Relaxed structures: MgSiF6

In MgSiF6, every Si atom was replaced by Sn or Pb. Each began in the structure of MgSiF6, and the atoms and the lattice relaxed within its symmetry.

MgSiF6 (Fm-3m), relaxed in LDA (ABINIT):
{"group": "Fm-3m", "cell": {"a": 7.226}, "sites": [["F", "24e", 0, 0, 0.2684], ["Mg", "4a", 0, 0, 0], ["Si", "4b", 0, 0, 0.5]]}

MgSiF6 (Fm-3m), relaxed in r2SCAN+rVV10+SOC (our DFT code):
{"group": "Fm-3m", "cell": {"a": 7.294}, "sites": [["F", "24e", 0, 0, 0.269], ["Mg", "4a", 0, 0, 0], ["Si", "4b", 0, 0, 0.5]]}

MgSiF6 (Fm-3m), relaxed in MS0 (VASP):
{"group": "Fm-3m", "cell": {"a": 7.309}, "sites": [["F", "24e", 0, 0, 0.2685], ["Mg", "4a", 0, 0, 0], ["Si", "4b", 0, 0, 0.5]]}

MgSiF6 (Fm-3m), relaxed in optB88-vdW (CP2K):
{"group": "Fm-3m", "cell": {"a": 7.423}, "sites": [["F", "24e", 0, 0, 0.2703], ["Mg", "4a", 0, 0, 0], ["Si", "4b", 0, 0, 0.5]]}

MgSnF6 (Fm-3m), unstable to distortion according to a learned potential, relaxed in LDA (ABINIT):
{"group": "Fm-3m", "cell": {"a": 7.795}, "sites": [["F", "24e", 0, 0, 0.2493], ["Mg", "4a", 0, 0, 0], ["Sn", "4b", 0, 0, 0.5]]}

MgSnF6 (Fm-3m), unstable to distortion according to a learned potential, relaxed in r2SCAN+rVV10+SOC (our DFT code):
{"group": "Fm-3m", "cell": {"a": 7.855}, "sites": [["F", "24e", 0, 0, 0.2504], ["Mg", "4a", 0, 0, 0], ["Sn", "4b", 0, 0, 0.5]]}

MgSnF6 (Fm-3m), unstable to distortion according to a learned potential, relaxed in MS0 (VASP):
{"group": "Fm-3m", "cell": {"a": 7.876}, "sites": [["F", "24e", 0, 0, 0.2498], ["Mg", "4a", 0, 0, 0], ["Sn", "4b", 0, 0, 0.5]]}

MgSnF6 (Fm-3m), unstable to distortion according to a learned potential, relaxed in optB88-vdW (CP2K):
{"group": "Fm-3m", "cell": {"a": 8.015}, "sites": [["F", "24e", 0, 0, 0.2511], ["Mg", "4a", 0, 0, 0], ["Sn", "4b", 0, 0, 0.5]]}

MgPbF6 (Fm-3m), unstable to distortion according to a learned potential, relaxed in PBEsol (our DFT code):
{"group": "Fm-3m", "cell": {"a": 8.11}, "sites": [["F", "24e", 0, 0, 0.245], ["Mg", "4a", 0, 0, 0], ["Pb", "4b", 0, 0, 0.5]]}

MgPbF6 (Fm-3m), unstable to distortion according to a learned potential, relaxed in LDA (ABINIT):
{"group": "Fm-3m", "cell": {"a": 7.991}, "sites": [["F", "24e", 0, 0, 0.2435], ["Mg", "4a", 0, 0, 0], ["Pb", "4b", 0, 0, 0.5]]}

MgPbF6 (Fm-3m), unstable to distortion according to a learned potential, relaxed in r2SCAN+rVV10+SOC (our DFT code):
{"group": "Fm-3m", "cell": {"a": 8.051}, "sites": [["F", "24e", 0, 0, 0.2446], ["Mg", "4a", 0, 0, 0], ["Pb", "4b", 0, 0, 0.5]]}

MgPbF6 (Fm-3m), unstable to distortion according to a learned potential, relaxed in MS0 (VASP):
{"group": "Fm-3m", "cell": {"a": 8.091}, "sites": [["F", "24e", 0, 0, 0.2437], ["Mg", "4a", 0, 0, 0], ["Pb", "4b", 0, 0, 0.5]]}

MgPbF6 (Fm-3m), unstable to distortion according to a learned potential, relaxed in optB88-vdW (CP2K):
{"group": "Fm-3m", "cell": {"a": 8.215}, "sites": [["F", "24e", 0, 0, 0.2447], ["Mg", "4a", 0, 0, 0], ["Pb", "4b", 0, 0, 0.5]]}
